Relaxed structures: F-43m InP(100) on P4/nmm SnO(001)

4 cells of InP(100) on 5 of SnO(001), with [01-1] along [120]; the film is strained by +2.0% and +2.0% in the plane and −2.5% along its normal. The learned potential PET-MAD placed the film on the substrate, for up to three pairs of terminations. DFT then relaxed up to 6 Å on each side of the interface, with the rest of the substrate held and the rest of the film rigid, and the same atoms of each slab alone.

The interface (32 In, 50 O, 32 P and 50 Sn atoms), relaxed in r2SCAN+rVV10:
164
Lattice="3.7972 7.5945 0 -7.5945 3.7972 0 0 0 60.48" pbc="T T F"
Sn -3.802 1.901 7.538
Sn -0.005 1.901 7.538
Sn -3.802 5.698 7.538
Sn -0.005 5.698 7.538
Sn -3.802 9.496 7.538
O -0.006 0.004 8.7
O -1.905 1.902 8.7
O -3.803 3.801 8.7
O -0.006 3.801 8.7
O -5.702 5.699 8.7
O -1.905 5.699 8.7
O 1.892 5.699 8.7
O -3.803 7.598 8.7
O -0.006 7.598 8.7
O -1.905 9.496 8.7
Sn -5.7 3.8 9.852
Sn -1.903 3.8 9.852
Sn 1.894 3.8 9.852
Sn -1.903 7.598 9.852
Sn 1.894 7.598 9.852
Sn -3.797 1.899 12.443
Sn 0 1.899 12.443
Sn -3.797 5.696 12.443
Sn 0 5.696 12.443
Sn -3.797 9.493 12.443
O 0 0 13.595
O -1.899 1.899 13.595
O -3.797 3.797 13.595
O 0 3.797 13.595
O -5.696 5.696 13.595
O -1.899 5.696 13.595
O 1.899 5.696 13.595
O -3.797 7.594 13.595
O 0 7.594 13.595
O -1.899 9.493 13.595
Sn -5.696 3.797 14.747
Sn -1.899 3.797 14.747
Sn 1.899 3.797 14.747
Sn -1.899 7.594 14.747
Sn 1.899 7.594 14.747
Sn -3.797 1.899 17.214
Sn 0 1.899 17.214
Sn -3.797 5.696 17.214
Sn 0 5.696 17.214
Sn -3.797 9.493 17.214
O 0 0 18.366
O -1.899 1.899 18.366
O -3.797 3.797 18.366
O 0 3.797 18.366
O -5.696 5.696 18.366
O -1.899 5.696 18.366
O 1.899 5.696 18.366
O -3.797 7.594 18.366
O 0 7.594 18.366
O -1.899 9.493 18.366
Sn -5.696 3.797 19.517
Sn -1.899 3.797 19.517
Sn 1.899 3.797 19.517
Sn -1.899 7.594 19.517
Sn 1.899 7.594 19.517
Sn -3.797 1.899 21.985
Sn 0 1.899 21.985
Sn -3.797 5.696 21.985
Sn 0 5.696 21.985
Sn -3.797 9.493 21.985
O 0 0 23.136
O -1.899 1.899 23.136
O -3.797 3.797 23.136
O 0 3.797 23.136
O -5.696 5.696 23.136
O -1.899 5.696 23.136
O 1.899 5.696 23.136
O -3.797 7.594 23.136
O 0 7.594 23.136
O -1.899 9.493 23.136
Sn -5.696 3.797 24.288
Sn -1.899 3.797 24.288
Sn 1.899 3.797 24.288
Sn -1.899 7.594 24.288
Sn 1.899 7.594 24.288
Sn -0.045 1.802 26.809
Sn -3.732 1.908 26.798
Sn -3.769 5.657 26.805
Sn -0.001 5.729 26.8
Sn -3.857 9.509 26.848
O 0.011 3.756 27.825
O -1.897 9.501 27.846
O -5.71 5.601 27.904
O -1.87 1.864 28.035
O -3.708 3.791 27.964
O -1.872 5.766 27.966
O -3.862 7.586 27.98
O 0.017 7.632 27.953
O 1.827 5.668 28.075
O 3.743 7.53 28.089
Sn 1.821 3.705 29.004
Sn -5.659 3.737 29.136
Sn -1.895 7.658 29.067
Sn -1.838 3.804 29.153
Sn 1.85 7.59 29.205
In -5.921 6.71 32.043
In -0.198 8.313 32.056
P -3.048 2.929 32.413
P -7.013 4.551 32.393
P -1.252 6.19 32.551
P -4.759 8.774 32.567
In -5.035 3.71 33.931
In -1.199 1.842 33.955
In -3.037 7.471 34.028
In 0.777 5.594 34.073
P -4.039 5.571 35.439
P -0.226 3.688 35.466
P 1.689 7.542 35.461
P -2.112 9.408 35.451
In -2.121 4.653 36.893
In -5.919 6.551 36.893
In -0.223 8.45 36.893
In -4.02 10.349 36.893
P -3.071 2.754 38.328
P -6.868 4.653 38.328
P -1.172 6.551 38.328
P -4.969 8.45 38.328
In -1.172 1.805 39.764
In -4.969 3.704 39.764
In 0.726 5.602 39.764
In -3.071 7.501 39.764
P -0.223 3.704 41.199
P -4.02 5.602 41.199
P 1.676 7.501 41.199
P -2.121 9.399 41.199
In -2.121 4.653 42.634
In -5.919 6.551 42.634
In -0.223 8.45 42.634
In -4.02 10.349 42.634
P -3.071 2.754 44.07
P -6.868 4.653 44.07
P -1.172 6.551 44.07
P -4.969 8.45 44.07
In -1.172 1.805 45.505
In -4.969 3.704 45.505
In 0.726 5.602 45.505
In -3.071 7.501 45.505
P -0.223 3.704 46.941
P -4.02 5.602 46.941
P 1.676 7.501 46.941
P -2.121 9.399 46.941
In -2.121 4.653 48.376
In -5.919 6.551 48.376
In -0.223 8.45 48.376
In -4.02 10.349 48.376
P -3.065 2.758 49.805
P -6.867 4.647 49.804
P -1.171 6.546 49.804
P -4.964 8.454 49.805
In -1.167 1.806 51.257
In -4.967 3.706 51.257
In 0.729 5.604 51.257
In -3.066 7.502 51.257
P 0.021 3.587 52.776
P -4.25 5.721 52.776
P 1.446 7.62 52.776
P -1.877 9.283 52.776
In -2.119 4.645 52.955
In -4.017 10.34 52.955

The strained slab of F-43m InP(100) alone (32 In and 32 P atoms), relaxed in r2SCAN+rVV10:
64
Lattice="3.7972 7.5945 0 -7.5945 3.7972 0 0 0 34.56" pbc="T T F"
In -5.923 6.499 6.895
In -0.227 8.397 6.896
P -2.957 2.939 7.105
P -6.992 4.362 7.104
P -1.296 6.261 7.104
P -4.855 8.635 7.105
In -1.177 1.751 8.641
In -4.976 3.65 8.64
In 0.72 5.548 8.641
In -3.076 7.447 8.641
P -0.226 3.648 10.101
P -4.026 5.548 10.1
P 1.67 7.447 10.1
P -2.124 9.344 10.101
In -2.126 4.598 11.538
In -5.923 6.497 11.538
In -0.227 8.396 11.538
In -4.024 10.294 11.538
P -3.075 2.7 12.974
P -6.872 4.598 12.974
P -1.177 6.497 12.974
P -4.974 8.396 12.974
In -1.177 1.75 14.409
In -4.974 3.649 14.409
In 0.722 5.548 14.409
In -3.075 7.446 14.409
P -0.227 3.649 15.845
P -4.024 5.548 15.845
P 1.671 7.446 15.845
P -2.126 9.345 15.845
In -2.126 4.598 17.28
In -5.923 6.497 17.28
In -0.227 8.396 17.28
In -4.024 10.294 17.28
P -3.075 2.7 18.715
P -6.872 4.598 18.715
P -1.177 6.497 18.715
P -4.974 8.396 18.715
In -1.177 1.75 20.151
In -4.974 3.649 20.151
In 0.722 5.548 20.151
In -3.075 7.446 20.151
P -0.227 3.649 21.586
P -4.024 5.548 21.586
P 1.671 7.446 21.586
P -2.126 9.345 21.586
In -2.126 4.598 23.022
In -5.923 6.497 23.022
In -0.227 8.396 23.022
In -4.024 10.294 23.022
P -6.872 4.593 24.449
P -1.176 6.492 24.449
P -3.07 2.703 24.451
P -4.968 8.399 24.451
In -1.171 1.751 25.903
In -4.972 3.651 25.903
In 0.724 5.55 25.903
In -3.07 7.447 25.903
P 0.017 3.533 27.422
P -4.255 5.667 27.422
P 1.441 7.566 27.422
P -1.882 9.228 27.422
In -2.123 4.59 27.601
In -4.022 10.286 27.601

The strained slab of F-43m InP(100) alone (32 In and 32 P atoms), relaxed in r2SCAN+rVV10:
64
Lattice="3.7972 7.5945 0 -7.5945 3.7972 0 0 0 38.4" pbc="T T F"
P -0.069 1.758 7.382
P -2.056 7.275 7.416
In -1.415 2.668 9.177
In -6.127 5.021 9.176
In -0.434 6.906 9.176
In -3.326 8.35 9.178
P 0.951 8.58 10.548
P -2.815 10.462 10.549
P -0.916 4.767 10.567
P -4.745 6.678 10.566
In 0.96 3.811 12.031
In -2.853 5.678 12.007
In 2.842 7.575 12.001
In -0.938 9.508 12.026
P 0.005 1.897 13.459
P -3.792 3.795 13.459
P 1.904 5.694 13.459
P -1.893 7.592 13.459
In -1.893 2.846 14.895
In -5.691 4.745 14.895
In 0.005 6.643 14.895
In -3.792 8.542 14.895
P -0.944 4.745 16.33
P -4.742 6.643 16.33
P 0.954 8.542 16.33
P -2.843 10.44 16.33
In 0.954 3.795 17.765
In -2.843 5.694 17.765
In 2.853 7.592 17.765
In -0.944 9.491 17.765
P 0.005 1.897 19.201
P -3.792 3.795 19.201
P 1.904 5.694 19.201
P -1.893 7.592 19.201
In -1.893 2.846 20.636
In -5.691 4.745 20.636
In 0.005 6.643 20.636
In -3.792 8.542 20.636
P -0.944 4.745 22.072
P -4.742 6.643 22.072
P 0.954 8.542 22.072
P -2.843 10.44 22.072
In 0.954 3.795 23.507
In -2.843 5.694 23.507
In 2.853 7.592 23.507
In -0.944 9.491 23.507
P 0.005 1.897 24.943
P -3.792 3.795 24.943
P 1.904 5.694 24.943
P -1.893 7.592 24.943
In -1.869 2.837 26.372
In -5.713 4.76 26.376
In -0.017 6.659 26.376
In -3.767 8.533 26.372
P -0.939 4.743 27.835
P -4.738 6.649 27.836
P 0.958 8.548 27.836
P -2.837 10.439 27.835
In -4.509 2.352 29.196
In 1.187 4.251 29.196
In -3.06 5.247 29.185
In 2.636 7.146 29.185
P -3.822 3.826 31.003
P 1.874 5.725 31.003
